Relaxed surfaces of Al2O3 (Cmcm)

Miller indices refer to the conventional cell with roughly a = 2.7 Å, b = 8.9 Å, c = 6.9 Å. A slab's termination, or an adsorbate's site, needn't be the most stable one. Unless it was free, the lattice is the bulk crystal's, which may come from another functional.

A (111) slab (40 Al and 60 O atoms), relaxed in r2SCAN+rVV10 with the first 34 atoms held:
100
Lattice="4.6112 0 0 1.5196 14.7877 0 0 0 25.8297" pbc="T T F"
O 0.762 6.479 11.039
O 1.521 13.873 11.039
O 4.748 3.931 11.381
O 5.508 11.325 11.381
O 2.33 2.582 11.588
O 3.09 9.976 11.588
Al 3.851 5.655 11.724
Al 4.611 13.048 11.724
O 4.613 1.333 11.86
O 5.373 8.727 11.86
O 2.954 7.378 12.067
O 3.714 14.772 12.067
O 2.33 4.83 12.408
O 3.09 12.224 12.408
Al 3.092 1.523 12.915
Al 1.009 3.368 12.924
Al 1.323 7.072 12.906
Al 3.851 8.917 12.915
Al 1.768 10.762 12.924
Al 2.083 14.465 12.906
O 4.613 5.609 13.421
O 5.373 13.003 13.421
O 3.989 3.062 13.763
O 4.748 10.456 13.763
O 1.57 1.712 13.97
O 2.33 9.106 13.97
Al 3.092 4.785 14.106
Al 3.851 12.179 14.106
O 3.853 0.464 14.242
O 4.613 7.858 14.242
O 2.194 6.508 14.449
O 2.954 13.902 14.449
O 1.57 3.96 14.79
O 2.33 11.354 14.79
O 5.073 11.099 6.725
O 2.858 12.613 6.68
O 1.465 0.993 6.857
O 2.75 9.413 6.906
Al 3.499 14.2 6.857
O 1.102 3.757 7.026
Al 5.845 12.456 7.287
Al 3.554 10.819 7.408
O 5.089 14.073 7.445
O 3.448 5.584 7.475
Al 1.748 5.428 7.635
Al 4.242 4.096 7.939
O 1.028 7.038 7.858
Al 1.729 2.224 8.017
Al 1.982 8.533 8.107
O 3.097 3.118 8.722
O 1.478 12.557 8.983
O 0.746 4.936 9.066
Al 4.251 6.542 9.084
O 3.45 10.882 9.234
O 0.695 1.972 9.441
O 3.233 7.97 9.353
Al 5.154 14.039 9.384
O 1.128 9.241 9.473
O 2.942 0.874 9.662
O 3.103 5.489 10.092
O 3.822 13.193 10.117
Al 3.825 2.411 10.385
Al 4.539 10.114 10.405
Al 2.431 12.129 10.372
Al 1.554 4.895 10.689
Al 1.504 1.017 10.758
Al 2.163 8.449 10.76
Al 4.679 2.029 15.072
Al 5.539 9.385 15.069
Al 1.538 12.938 15.141
Al 2.358 0.634 15.445
Al 3.163 7.719 15.425
Al 0.66 5.704 15.457
O 3.881 4.64 15.712
O 4.6 12.344 15.738
O 3.242 2.172 16.168
O 0.877 1.074 16.389
Al 2.548 3.794 16.445
O 1.963 8.592 16.357
O 4.469 9.863 16.476
O 4.252 6.952 16.596
Al 3.452 11.292 16.745
O 1.614 5.277 16.847
O 2.345 12.897 16.764
O 4.606 14.715 17.108
Al 1.11 9.301 17.723
Al 4.454 0.822 17.813
Al 3.461 13.737 17.891
O 2.063 10.795 17.971
Al 1.344 12.406 18.194
O 2.613 3.76 18.384
Al 4.149 7.014 18.422
O 4.254 12.249 18.354
Al 1.858 5.378 18.543
O 1.989 14.076 18.803
O 4.953 8.421 18.923
O 4.718 2.053 18.973
Al 4.204 3.634 18.973
O 4.845 5.221 19.149
O 2.63 6.735 19.105

A (110) slab (40 Al and 60 O atoms), relaxed in r2SCAN+rVV10 with the first 40 atoms held:
100
Lattice="6.9454 0 0 0 9.2223 0 0 0 26.5986" pbc="T T F"
O 0.54 4.609 11.106
O 2.933 4.609 11.106
O 0.54 9.221 11.106
O 2.933 9.221 11.106
Al 5.209 3.603 11.407
Al 5.209 8.214 11.407
O 1.736 2.417 11.763
O 1.736 7.028 11.763
Al 0 1.52 12.031
Al 3.473 1.52 12.031
Al 0 6.131 12.031
Al 3.473 6.131 12.031
O 5.209 0.623 12.3
O 5.209 5.234 12.3
Al 1.736 4.048 12.656
Al 1.736 8.659 12.656
O 4.012 3.041 12.957
O 6.406 3.041 12.957
O 4.012 7.652 12.957
O 6.406 7.652 12.957
O 0.54 0.758 13.641
O 2.933 0.758 13.641
O 0.54 5.369 13.641
O 2.933 5.369 13.641
Al 5.209 4.362 13.943
Al 5.209 8.974 13.943
O 1.736 3.177 14.298
O 1.736 7.788 14.298
Al 0 2.279 14.567
Al 3.473 2.279 14.567
Al 0 6.891 14.567
Al 3.473 6.891 14.567
O 5.209 1.382 14.836
O 5.209 5.993 14.836
Al 1.736 0.196 15.191
Al 1.736 4.808 15.191
O 4.012 3.801 15.493
O 6.406 3.801 15.493
O 4.012 8.412 15.493
O 6.406 8.412 15.493
O 4.618 0.443 6.171
O 5.801 5.054 6.171
O 3.13 3.466 6.437
O 0.343 8.077 6.437
Al 3.806 1.832 6.762
Al 6.612 6.443 6.762
Al 4.751 4.277 7.293
Al 5.667 8.888 7.293
Al 2.095 4.453 7.505
Al 1.377 9.065 7.505
O 2.601 1.102 7.812
O 5.06 2.607 7.776
O 0.871 5.713 7.812
O 5.358 7.218 7.776
O 6.945 0.757 8.019
O 3.474 5.368 8.019
O 1.328 3.578 8.846
O 2.145 8.19 8.846
Al 5.842 1.672 9.039
Al 4.576 6.283 9.039
O 4.929 0.125 9.207
O 5.489 4.737 9.207
Al 3.23 0.456 9.415
Al 0.243 5.068 9.415
O 3.673 2.217 10.233
O 6.745 6.828 10.233
Al 2.235 3.267 10.274
Al 1.238 7.878 10.274
O 6.21 2.374 10.572
O 4.208 6.985 10.572
O 2.738 1.425 16.027
O 0.735 6.036 16.027
Al 5.708 0.532 16.324
Al 4.71 5.143 16.324
O 0.2 1.582 16.366
O 3.273 6.193 16.366
Al 6.703 3.343 17.184
Al 3.715 7.954 17.184
O 1.457 3.674 17.392
O 2.016 8.285 17.392
Al 2.369 2.127 17.56
Al 1.104 6.739 17.56
O 4.801 0.221 17.752
O 5.617 4.832 17.752
O 3.472 3.042 18.579
O 0.001 7.654 18.579
O 1.587 1.192 18.823
O 6.074 2.697 18.787
O 1.885 5.803 18.823
O 4.344 7.308 18.787
Al 4.85 3.957 19.094
Al 5.568 8.568 19.094
Al 2.194 4.133 19.306
Al 1.279 8.744 19.306
Al 0.333 1.967 19.837
Al 3.14 6.578 19.837
O 6.602 0.333 20.162
O 3.816 4.944 20.162
O 1.145 3.356 20.427
O 2.328 7.967 20.427

A (001) slab (16 Al and 24 O atoms), relaxed in r2SCAN+rVV10 with the first 16 atoms held:
40
Lattice="4.6112 0 0 -1.5196 5.0714 0 0 0 27.8109" pbc="T T F"
O 0.762 1.61 11.629
O 0.002 4.146 11.629
Al 0 0 12.169
Al -0.76 2.536 12.169
O 3.09 0.926 12.709
O 2.33 3.462 12.709
O 0.897 0.269 13.905
Al 1.768 1.912 13.905
O 0.137 2.805 13.905
Al 1.009 4.447 13.905
O 3.09 0.926 15.102
O 2.33 3.462 15.102
Al 0 0 15.642
Al -0.76 2.536 15.642
O 0.762 1.61 16.182
O 0.002 4.146 16.182
O 0.755 2.012 6.596
Al 2.204 1.641 7.351
O 3.039 3.154 7.719
O 3.467 0.677 8.15
Al -0.06 2.261 8.132
Al 3.249 4.511 8.823
O 1.129 1.002 8.886
O 0.385 3.629 9.235
Al 2.482 0.607 9.963
O 2.362 4.694 10.436
O 2.921 2.233 10.466
Al 1.375 3.131 10.844
Al 2.134 0.595 16.966
O 2.161 4.769 17.345
O 3.122 2.158 17.375
Al 1.722 3.143 17.848
O 1.145 1.093 18.576
O 0.369 3.538 18.925
Al 4.008 1.976 18.988
O 2.707 3.213 19.661
Al -0.819 4.797 19.679
O 3.799 0.619 20.091
Al 1.444 4.177 20.46
O -0.004 4.547 21.214

A (041) slab (64 Al and 96 O atoms), relaxed in r2SCAN+rVV10 with the first 58 atoms held:
160
Lattice="5.2942 0 0 1.3236 14.5763 0 0 0 30.7577" pbc="T T F"
O 1.324 5.111 12.302
O 3.971 5.111 12.302
O 2.647 11.234 12.588
O 5.294 11.234 12.588
Al 1.324 0.343 12.715
Al 3.971 0.343 12.715
O 1.324 2.83 13.027
O 3.971 2.83 13.027
Al 2.647 5.987 13.274
Al 5.294 5.987 13.274
O 1.324 9.143 13.521
O 3.971 9.143 13.521
Al 1.324 11.63 13.833
Al 3.971 11.63 13.833
O 2.647 0.739 13.96
O 5.294 0.739 13.96
O 1.324 6.862 14.246
O 3.971 6.862 14.246
Al 2.647 2.677 14.327
Al 5.294 2.677 14.327
O 2.647 13.068 14.407
O 5.294 13.068 14.407
O 2.647 4.616 14.693
O 5.294 4.616 14.693
Al 2.647 8.3 14.82
Al 5.294 8.3 14.82
O 2.647 10.788 15.132
O 5.294 10.788 15.132
Al 1.324 13.944 15.379
Al 3.971 13.944 15.379
O 1.324 2.524 15.626
O 3.971 2.524 15.626
Al 1.324 5.011 15.938
Al 3.971 5.011 15.938
O 1.324 8.696 16.065
O 3.971 8.696 16.065
O 1.324 0.243 16.351
O 3.971 0.243 16.351
Al 1.324 10.635 16.431
Al 3.971 10.635 16.431
O 2.647 6.45 16.511
O 5.294 6.45 16.511
O 1.324 12.573 16.798
O 3.971 12.573 16.798
Al 2.647 1.681 16.925
Al 5.294 1.681 16.925
O 2.647 4.169 17.237
O 5.294 4.169 17.237
Al 1.324 7.325 17.484
Al 3.971 7.325 17.484
O 2.647 10.481 17.73
O 5.294 10.481 17.73
Al 2.647 12.969 18.042
Al 5.294 12.969 18.042
O 1.324 2.077 18.17
O 3.971 2.077 18.17
O 2.647 8.201 18.456
O 5.294 8.201 18.456
O 1.195 1.309 6.387
O 4.192 1.515 6.584
Al 2.627 1.814 7.146
Al 0.126 0.115 7.176
O 4.207 6.828 7.231
O 1.55 5.81 7.286
Al 5.449 2.614 7.383
O 2.841 13.485 7.563
O 1.831 3.295 7.745
O 5.652 13.36 7.755
O 4.4 4.014 7.891
Al 5.293 5.54 7.92
Al 2.568 6.9 8.142
Al 4.898 8.23 8.061
O 5.059 9.999 8.337
O 1.301 8.136 8.446
O 2.45 10.743 8.394
Al 1.744 12.53 8.611
O 2.743 1.172 8.821
O 5.383 1.416 8.777
Al 4.163 13.707 8.821
Al 2.823 4.018 9.046
Al 1.276 9.785 9.25
O 3.645 7.991 9.276
Al 3.817 10.401 9.472
O 2.668 5.724 9.711
O 5.323 5.92 9.725
O 2.647 13.98 9.95
Al 1.366 1.208 10.044
Al 4.075 1.263 10.061
O 4.006 12.029 10.054
O 5.311 14.099 10.138
O 1.29 11.832 10.212
O 3.927 3.226 10.391
O 1.448 3.291 10.414
Al 3.978 6.772 10.661
Al 1.309 6.377 10.899
O 1.324 9.365 10.933
O 3.967 9.618 11.027
Al 2.642 12.632 11.228
Al 5.311 12.647 11.215
O 5.354 1.381 11.415
O 2.664 1.298 11.459
Al 5.326 3.438 11.628
Al 2.674 3.189 11.758
O 2.633 7.273 11.796
O 5.291 7.307 11.828
Al 2.639 9.31 12.176
Al 5.298 9.321 12.174
O 3.959 13.501 12.233
O 1.339 13.551 12.222
O 3.955 14.337 18.536
O 1.335 14.387 18.525
Al 1.332 4.002 18.582
Al 3.967 3.99 18.584
O 3.974 6.004 18.93
O 1.337 6.038 18.962
Al 1.297 10.122 18.999
Al 3.939 9.874 19.13
O 3.911 11.931 19.343
O 1.306 12.013 19.299
Al 1.329 0.68 19.53
Al 3.954 0.665 19.543
O 5.298 3.694 19.73
O 2.646 3.947 19.825
Al 2.661 6.935 19.859
Al 5.286 6.54 20.096
O 2.523 10.02 20.344
O 5.338 10.086 20.367
O 2.681 1.48 20.546
O 5.278 13.788 20.62
O 5.259 1.282 20.704
Al 5.19 12.048 20.697
Al 2.605 12.104 20.713
O 2.647 13.907 20.808
O 3.942 7.392 21.032
O 1.303 7.587 21.047
Al 5.448 2.91 21.286
Al 2.695 3.526 21.508
O 5.62 5.32 21.482
Al 1.147 9.294 21.712
O 1.228 12.14 21.937
Al 6.426 14.181 21.936
O 3.882 11.896 21.981
Al 2.227 0.782 22.147
O 2.67 5.176 22.312
O 1.521 2.568 22.364
O 4.206 3.313 22.421
Al 1.403 6.411 22.616
Al 4.367 5.082 22.697
Al 3.972 7.772 22.837
O 4.865 9.298 22.867
O 2.14 10.017 23.013
O 4.936 14.528 23.003
O 2.454 14.403 23.195
Al 3.815 10.698 23.375
O 5.058 6.483 23.526
O 2.42 7.502 23.472
Al 1.344 11.498 23.611
Al 3.845 13.197 23.581
O 5.073 11.797 24.174
O 2.775 12.003 24.371

A (023) slab (72 Al and 108 O atoms), relaxed in r2SCAN+rVV10 with the first 62 atoms held:
180
Lattice="5.2942 0 0 1.3236 14.9612 0 0 0 32.375" pbc="T T F"
Al 1.324 11.737 13.112
Al 3.971 11.737 13.112
Al 2.647 8.944 13.608
Al 5.294 8.944 13.608
O 1.324 2.324 14.059
O 3.971 2.324 14.059
O 1.324 4.906 14.062
O 3.971 4.906 14.062
Al 2.647 6.212 14.137
Al 5.294 6.212 14.137
O 2.647 12.542 14.143
O 5.294 12.542 14.143
O 1.324 14.844 14.131
O 3.971 14.844 14.131
O 1.324 7.519 14.212
O 3.971 7.519 14.212
O 1.324 10.101 14.215
O 3.971 10.101 14.215
Al 2.647 3.481 14.665
Al 5.294 3.481 14.665
Al 1.324 0.688 15.162
Al 3.971 0.688 15.162
Al 1.324 12.857 15.659
Al 3.971 12.857 15.659
O 2.647 6.236 16.11
O 5.294 6.236 16.11
O 2.647 8.819 16.112
O 5.294 8.819 16.112
O 2.647 1.493 16.193
O 5.294 1.493 16.193
O 1.324 3.795 16.182
O 3.971 3.795 16.182
Al 1.324 10.125 16.188
Al 3.971 10.125 16.188
O 2.647 11.431 16.263
O 5.294 11.431 16.263
O 2.647 14.014 16.265
O 5.294 14.014 16.265
Al 1.324 7.393 16.716
Al 3.971 7.393 16.716
Al 2.647 4.6 17.213
Al 5.294 4.6 17.213
Al 1.324 1.808 17.71
Al 3.971 1.808 17.71
O 1.324 5.405 18.244
O 3.971 5.405 18.244
O 2.647 7.708 18.232
O 5.294 7.708 18.232
O 1.324 10.148 18.16
O 3.971 10.148 18.16
O 1.324 12.731 18.163
O 3.971 12.731 18.163
Al 2.647 14.037 18.238
Al 5.294 14.037 18.238
O 2.647 0.382 18.313
O 5.294 0.382 18.313
O 2.647 2.965 18.316
O 5.294 2.965 18.316
Al 2.647 11.305 18.767
Al 5.294 11.305 18.767
Al 1.324 8.513 19.263
Al 3.971 8.513 19.263
O 5.64 12.765 7.006
O 2.959 10.522 7.264
Al 5.273 14.398 7.47
O 2.691 0.622 7.57
O 5.196 0.609 7.613
O 5.694 10.459 7.555
Al 4.341 11.61 7.625
O 1.469 7.966 7.71
Al 1.692 11.781 7.7
O 3.103 12.921 7.677
O 3.982 3.201 7.807
O 2.695 5.533 7.82
O 5.348 5.531 7.832
O 4.109 7.977 7.758
O 1.332 3.022 7.872
Al 2.779 8.998 8.045
Al 5.446 8.913 8.223
Al 1.299 1.306 8.488
Al 3.948 1.624 8.479
Al 1.38 6.309 8.508
Al 4.021 6.258 8.573
Al 2.634 3.893 8.703
Al 5.334 3.878 8.729
O 5.082 14.106 9.324
Al 3.542 13.304 9.39
O 4.177 11.658 9.565
O 1.527 11.891 9.636
O 2.644 1.974 9.73
O 5.265 2.037 9.743
O 2.416 14.494 9.822
O 1.353 4.634 9.871
O 3.994 4.662 9.866
O 2.685 9.431 9.877
O 5.365 9.375 9.988
O 1.333 7.142 10.065
O 3.987 7.156 10.091
Al 6.382 13.513 10.248
Al 4.022 10.34 10.729
Al 1.383 10.409 10.691
Al 2.657 7.652 11.084
Al 5.32 7.659 11.097
Al 2.678 1.911 11.47
Al 5.313 1.937 11.492
Al 1.341 4.788 11.684
Al 3.984 4.8 11.68
O 4.003 0.821 11.844
O 1.345 0.93 11.96
O 2.67 3.594 11.977
O 5.305 3.613 11.997
O 2.663 10.993 12.001
O 5.329 10.992 12.01
O 1.379 8.69 12.095
O 4.003 8.717 12.086
O 3.963 13.338 12.108
O 1.28 13.366 12.058
O 2.657 6.126 12.157
O 5.308 6.134 12.163
Al 2.659 14.36 12.801
Al 5.252 14.343 12.877
Al 2.689 5.907 19.498
Al 5.282 5.89 19.574
O 2.633 14.115 20.212
O 5.284 14.123 20.218
O 1.367 6.883 20.317
O 3.978 6.912 20.267
O 3.938 11.533 20.289
O 1.268 11.56 20.28
O 1.313 1.676 20.378
O 3.948 1.695 20.398
O 5.273 4.358 20.415
O 2.612 9.257 20.366
O 5.279 9.257 20.374
O 2.614 4.467 20.531
Al 2.634 0.489 20.695
Al 5.276 0.5 20.691
Al 1.305 3.351 20.883
Al 3.94 3.377 20.905
Al 2.621 12.591 21.278
Al 5.284 12.597 21.291
Al 3.919 9.91 21.646
Al 1.264 9.84 21.684
Al 1.56 6.736 22.127
O 1.314 13.108 22.31
O 3.954 13.094 22.284
O 2.576 10.875 22.387
O 2.624 0.627 22.509
O 5.265 0.655 22.504
O 5.257 10.818 22.498
O 1.353 3.251 22.632
O 3.974 3.315 22.645
O 5.526 5.755 22.553
O 1.12 8.359 22.739
O 3.764 8.592 22.81
Al 4.399 6.945 22.985
O 2.859 6.144 23.051
Al 1.283 1.411 23.646
Al 3.983 1.395 23.672
Al 3.921 13.992 23.802
Al 2.669 3.665 23.896
Al 5.319 3.982 23.887
Al 1.267 13.941 23.867
Al 2.495 11.337 24.152
Al 5.163 11.251 24.33
O 5.285 2.267 24.504
O 2.593 14.718 24.543
O 2.636 2.087 24.568
O 3.832 12.273 24.617
O 5.246 14.716 24.555
O 4.838 7.329 24.698
Al 0.956 8.469 24.675
Al 3.601 8.64 24.75
O 1.178 12.284 24.665
O 1.422 4.68 24.762
O 3.927 4.667 24.805
O 2.248 9.79 24.82
Al 2.669 5.851 24.905
O 4.982 9.728 25.111
O 2.301 7.485 25.369

A (110) slab (56 Al and 84 O atoms), relaxed in r2SCAN+rVV10 with the first 48 atoms held:
140
Lattice="6.9454 0 0 0 9.2223 0 0 0 31.67" pbc="T T F"
O 4.012 3.041 12.957
O 6.406 3.041 12.957
O 4.012 7.652 12.957
O 6.406 7.652 12.957
O 0.54 0.758 13.641
O 2.933 0.758 13.641
O 0.54 5.369 13.641
O 2.933 5.369 13.641
Al 5.209 4.362 13.943
Al 5.209 8.974 13.943
O 1.736 3.177 14.298
O 1.736 7.788 14.298
Al 0 2.279 14.567
Al 3.473 2.279 14.567
Al 0 6.891 14.567
Al 3.473 6.891 14.567
O 5.209 1.382 14.836
O 5.209 5.993 14.836
Al 1.736 0.196 15.191
Al 1.736 4.808 15.191
O 4.012 3.801 15.493
O 6.406 3.801 15.493
O 4.012 8.412 15.493
O 6.406 8.412 15.493
O 0.54 1.518 16.177
O 2.933 1.518 16.177
O 0.54 6.129 16.177
O 2.933 6.129 16.177
Al 5.209 0.511 16.479
Al 5.209 5.122 16.479
O 1.736 3.936 16.834
O 1.736 8.548 16.834
Al 0 3.039 17.103
Al 3.473 3.039 17.103
Al 0 7.65 17.103
Al 3.473 7.65 17.103
O 5.209 2.142 17.372
O 5.209 6.753 17.372
Al 1.736 0.956 17.727
Al 1.736 5.567 17.727
O 4.012 4.561 18.029
O 6.406 4.561 18.029
O 4.012 9.172 18.029
O 6.406 9.172 18.029
O 0.54 2.278 18.713
O 2.933 2.278 18.713
O 0.54 6.889 18.713
O 2.933 6.889 18.713
O 4.579 0.524 6.086
O 5.84 5.135 6.086
O 3.124 3.529 6.358
O 0.349 8.141 6.358
Al 3.773 1.888 6.742
Al 6.645 6.499 6.742
Al 4.721 4.319 7.082
Al 5.697 8.93 7.082
Al 2.133 4.511 7.509
Al 1.339 9.122 7.509
O 2.546 1.178 7.748
O 0.927 5.789 7.748
O 5.027 2.7 7.754
O 5.392 7.311 7.754
O 6.853 0.807 7.918
O 3.565 5.418 7.918
O 1.371 3.715 8.881
O 2.102 8.326 8.881
Al 5.84 1.733 9.024
Al 4.578 6.344 9.024
O 4.838 0.245 9.314
O 5.58 4.856 9.314
Al 3.121 0.616 9.428
Al 0.352 5.227 9.428
O 3.501 2.262 10.192
O 6.917 6.873 10.192
Al 2.182 3.481 10.41
Al 1.291 8.093 10.41
O 6.107 2.568 10.522
O 4.311 7.179 10.522
O 0.102 0.123 10.778
O 3.371 4.734 10.778
Al 5.01 3.948 10.907
Al 5.408 8.559 10.907
O 2.646 0.108 11.15
O 0.827 4.719 11.15
O 1.632 2.436 11.764
O 1.841 7.047 11.764
Al 6.828 1.507 11.971
Al 3.409 1.62 12.014
Al 3.59 6.119 11.971
Al 0.064 6.231 12.014
O 5.078 0.641 12.175
O 5.34 5.252 12.175
Al 1.117 3.876 12.772
Al 2.356 8.487 12.772
Al 4.589 1.443 18.898
Al 5.829 6.054 18.898
O 1.868 0.066 19.495
O 1.605 4.678 19.495
Al 6.881 3.699 19.656
Al 3.355 3.811 19.699
Al 3.537 8.31 19.656
Al 0.117 8.422 19.699
O 5.105 2.883 19.906
O 5.314 7.494 19.906
O 4.3 0.6 20.52
O 6.118 5.211 20.52
Al 1.537 1.371 20.764
Al 1.936 5.982 20.764
O 6.844 0.585 20.892
O 3.574 5.196 20.892
O 2.634 2.751 21.148
O 0.838 7.362 21.148
Al 5.655 1.837 21.26
Al 4.763 6.448 21.26
O 0.028 3.057 21.478
O 3.445 7.668 21.478
Al 3.825 0.091 22.242
Al 6.593 4.702 22.242
O 2.108 0.463 22.356
O 1.365 5.074 22.356
Al 2.367 3.586 22.646
Al 1.106 8.197 22.646
O 4.844 1.604 22.789
O 5.574 6.215 22.789
O 3.38 4.512 23.752
O 0.093 9.123 23.752
O 1.554 2.618 23.916
O 6.019 4.141 23.922
O 1.919 7.23 23.916
O 4.4 8.752 23.922
Al 5.606 0.808 24.161
Al 4.812 5.419 24.161
Al 1.248 1 24.588
Al 2.224 5.611 24.588
Al 0.3 3.431 24.928
Al 3.172 8.042 24.928
O 6.596 1.789 25.312
O 3.822 6.4 25.312
O 2.367 0.183 25.584
O 1.106 4.794 25.584

A (131) slab (48 Al and 72 O atoms), relaxed in r2SCAN+rVV10 with the first 42 atoms held:
120
Lattice="7.4328 0 0 -2.8282 11.5373 0 0 0 25.2841" pbc="T T F"
Al 1.36 3.977 10.748
Al -0.055 9.746 10.748
O 2.807 0.04 11.076
O 1.393 5.809 11.076
O 0.208 0.119 11.566
O -1.206 5.888 11.566
O 5.043 0.588 11.728
Al -0.263 1.915 11.673
Al 3.453 1.862 11.717
O 5.58 3.189 11.662
Al 4.605 4.773 11.695
O 3.629 6.357 11.728
Al 2.039 7.631 11.717
Al -1.677 7.683 11.673
O 4.166 8.957 11.662
Al 3.19 10.542 11.695
O 2.982 3.658 11.824
O 1.568 9.427 11.824
O 0.384 3.737 12.314
O -1.03 9.505 12.314
Al 0.417 5.568 12.642
Al -0.997 11.337 12.642
O 1.864 1.631 12.97
O 0.45 7.4 12.97
O 6.698 1.71 13.46
O 5.284 7.479 13.46
Al 5.076 0.595 13.589
O 4.1 2.179 13.622
Al 2.511 3.453 13.611
Al 6.227 3.506 13.567
O 4.638 4.779 13.556
Al 3.662 6.364 13.589
O 2.686 7.948 13.622
Al 1.097 9.222 13.611
Al 4.813 9.274 13.567
O 3.223 10.548 13.556
O 2.039 5.249 13.718
O 0.625 11.018 13.718
O -0.559 5.328 14.208
O -1.973 11.096 14.208
Al 0.888 1.391 14.536
Al -0.526 7.159 14.536
O 1.446 9.006 6.764
O 3.147 3.27 7.147
O 7.379 0.116 7.161
O 0.178 3.179 7.206
O -1.434 8.561 7.191
O 5.56 5.591 7.264
Al 6.599 1.57 7.71
Al 4.722 7.295 7.735
Al -2.251 10.137 7.732
Al -0.394 4.805 7.783
O 3.252 6.221 7.79
Al 0.228 8.395 7.794
O 5.32 2.875 7.915
Al 4.118 4.629 7.92
O 4.852 0.352 7.98
Al 3.791 1.794 8.029
Al 1.678 2.99 8.02
O 3.77 9.039 8.004
Al 2.131 9.986 8.032
O 0.397 6.534 8.35
O 2.079 1.287 8.376
O 0.63 9.707 9.012
O 1.893 4.392 9.06
Al 2.13 6.221 9.202
O -1.803 10.332 9.449
O -0.53 4.467 9.528
O 5.126 7.337 9.492
O 6.546 1.579 9.611
O 4.415 4.594 9.724
Al 5.535 3.225 9.772
Al 3.955 8.798 9.841
Al 1.31 0.511 9.947
Al 5.102 0.51 9.877
O 4.051 1.972 9.9
Al -0.687 6.334 9.907
O 2.467 7.785 9.927
O 2.976 10.451 9.875
O 1.203 2.225 10.538
O -0.272 7.948 10.569
O 1.045 3.143 14.746
O -0.309 8.958 14.715
Al 0.937 4.857 15.337
O 5.629 3.396 15.384
Al 4.579 4.858 15.407
O 3.876 6.454 15.409
Al 2.898 8.107 15.443
O 4.385 9.12 15.357
Al 0.106 10.572 15.377
Al 4.145 2.143 15.512
O 5.265 0.774 15.56
O 3.134 3.789 15.673
O 2.777 0.901 15.757
O 1.223 6.573 15.835
O 1.726 9.569 15.792
Al 4.722 10.684 16.082
O 0.354 0.976 16.224
O -1.211 7.198 16.272
O 0.169 4.081 16.908
O -0.977 10.371 16.935
Al 0.57 2.378 17.264
Al 5.89 3.574 17.255
O 4.829 5.016 17.305
Al 4.721 6.919 17.252
O 3.082 7.866 17.28
Al 5.563 0.739 17.364
O 4.361 2.493 17.369
Al 2.642 0.563 17.501
Al -0.809 8.51 17.49
Al 2.13 9.61 17.549
O 3.601 10.684 17.494
Al 3.082 3.798 17.574
Al 1.67 6.768 17.552
O 1.292 11.314 18.02
O 6.533 2.098 18.138
O 2.069 2.189 18.079
O 2.302 5.252 18.123
O 0.853 8.344 18.093
O 5.407 7.9 18.52

A (021) slab (24 Al and 36 O atoms), relaxed in r2SCAN+rVV10 with the first 26 atoms held:
60
Lattice="5.2942 0 0 1.3236 8.231 0 0 0 25.1016" pbc="T T F"
O 1.324 4.338 10.546
O 3.971 4.338 10.546
Al 1.324 2.37 10.687
Al 3.971 2.37 10.687
O 1.324 0.403 10.829
O 3.971 0.403 10.829
Al 2.647 5.039 11.648
Al 5.294 5.039 11.648
O 1.324 6.576 11.835
O 3.971 6.576 11.835
O 2.647 2.554 11.982
O 5.294 2.554 11.982
Al 2.647 7.671 12.551
Al 5.294 7.671 12.551
O 1.324 4.557 13.119
O 3.971 4.557 13.119
O 2.647 0.535 13.267
O 5.294 0.535 13.267
Al 1.324 2.072 13.454
Al 3.971 2.072 13.454
O 2.647 6.709 14.273
O 5.294 6.709 14.273
Al 2.647 4.741 14.414
Al 5.294 4.741 14.414
O 2.647 2.773 14.556
O 5.294 2.773 14.556
O 1.448 7.319 6.633
Al 4.789 0.679 6.9
O 3.905 2.271 6.9
O 0.914 1.77 7.059
O 3.091 0.002 7.549
Al 2.487 1.653 7.725
Al 5.243 3.276 7.789
O 1.459 4.357 7.757
Al 1.37 6.099 7.815
O 4.156 4.829 7.882
Al 4.137 6.661 8.338
Al 2.771 4.362 9.067
O 2.628 6.368 9.117
O 5.624 6.637 9.153
O 2.64 2.497 9.322
O 5.264 2.409 9.39
Al 1.322 7.681 10.212
Al 1.326 7.661 14.89
O 1.354 4.702 15.712
O 3.977 4.614 15.779
O 0.993 0.474 15.949
O 3.99 0.743 15.985
Al 3.847 2.749 16.035
Al 2.481 0.45 16.764
O 2.462 2.282 17.219
Al 5.247 1.012 17.287
O 5.159 2.754 17.345
Al 1.374 3.836 17.312
Al 4.131 5.458 17.376
O 3.527 7.109 17.552
O 5.703 5.342 18.043
O 2.713 4.841 18.201
Al 1.828 6.433 18.201
O 6.494 8.023 18.468

A (011) slab (16 Al and 24 O atoms), relaxed in r2SCAN+rVV10 with the first 16 atoms held:
40
Lattice="2.6471 0 0 0 11.2376 0 0 0 24.4317" pbc="T T F"
O 0 7.001 10.539
Al 1.324 11.054 10.83
Al 0 2.652 10.851
Al 1.324 5.488 10.872
Al 1.324 8.271 10.851
O 0 9.541 11.163
O 0 0.843 11.637
O 1.324 3.255 12.012
O 0 5.521 12.42
O 1.324 7.934 12.795
O 1.324 10.473 13.269
Al 0 0.506 13.581
Al 0 3.288 13.56
Al 1.324 6.125 13.581
Al 0 8.961 13.602
O 1.324 1.776 13.893
O 0 9.316 7.127
O 1.324 0.796 7.365
O 1.324 3.787 7.616
O 1.324 6.381 7.928
Al 1.324 10.242 7.905
Al 0 4.809 8.032
Al 0 7.772 8.175
Al 0 1.493 8.297
O 1.324 8.624 9.075
O 0 11.072 9.292
O 1.324 2.119 9.656
O 0 4.563 9.997
O 1.324 4.214 14.434
O 0 6.658 14.776
O 1.324 8.943 15.14
O 0 0.153 15.357
Al 1.324 7.284 16.134
Al 1.324 1.005 16.257
Al 1.324 3.968 16.4
O 0 2.396 16.503
Al 0 9.773 16.526
O 0 4.99 16.816
O 0 7.981 17.067
O 1.324 10.698 17.305
